Relaxed surfaces of ScHg2Ag3 (C2/m)

Miller indices refer to the conventional cell with roughly a = 5.1 Å, b = 8.9 Å, c = 20.4 Å, beta = 92.6°. A slab's termination, or an adsorbate's site, needn't be the most stable one. Unless it was free, the lattice is the bulk crystal's, which may come from another functional.

A (001) slab with H added as an adsorbate (12 Ag, 1 H, 8 Hg and 4 Sc atoms), relaxed in RPBE with the first 18 atoms held:
25
Lattice="5.2407 0 0 -2.6203 4.5639 0 0 0 32.8272" pbc="T T F"
Hg 2.09 1.522 6.024
Hg -0.53 3.042 6.024
Sc 4.709 0 6.303
Ag 1.182 0 8.768
Ag 3.854 1.488 8.77
Ag 1.233 3.075 8.77
Sc 4.711 0 11.361
Hg 2.089 1.52 11.385
Hg -0.532 3.044 11.385
Ag 1.206 0 13.967
Ag 3.863 1.498 13.951
Ag 1.243 3.066 13.951
Ag 4.767 0 16.36
Ag 2.11 1.498 16.376
Ag -0.511 3.066 16.376
Hg 3.884 1.52 18.943
Hg 1.264 3.044 18.943
Sc 1.261 0 18.966
Ag 2.201 1.458 21.544
Ag -0.45 3.057 21.48
Ag 4.857 0.012 21.567
Hg 1.445 3.043 24.119
Sc -1.192 4.56 24.05
Hg 4.107 1.535 24.591
H 2.539 0.718 25.509

A (001) slab (12 Ag, 8 Hg and 4 Sc atoms), relaxed in RPBE with the first 18 atoms held:
24
Lattice="5.2407 0 0 -2.6203 4.5639 0 0 0 32.8272" pbc="T T F"
Hg 2.09 1.522 6.024
Hg -0.53 3.042 6.024
Sc 4.709 0 6.303
Ag 1.182 0 8.768
Ag 3.854 1.488 8.77
Ag 1.233 3.075 8.77
Sc 4.711 0 11.361
Hg 2.089 1.52 11.385
Hg -0.532 3.044 11.385
Ag 1.206 0 13.967
Ag 3.863 1.498 13.951
Ag 1.243 3.066 13.951
Ag 4.767 0 16.36
Ag 2.11 1.498 16.376
Ag -0.511 3.066 16.376
Hg 3.884 1.52 18.943
Hg 1.264 3.044 18.943
Sc 1.261 0 18.966
Ag 2.122 1.492 21.532
Ag -0.493 3.078 21.533
Ag 2.178 4.562 21.555
Sc 1.297 0.004 24
Hg 3.917 1.53 24.313
Hg 1.295 3.042 24.294
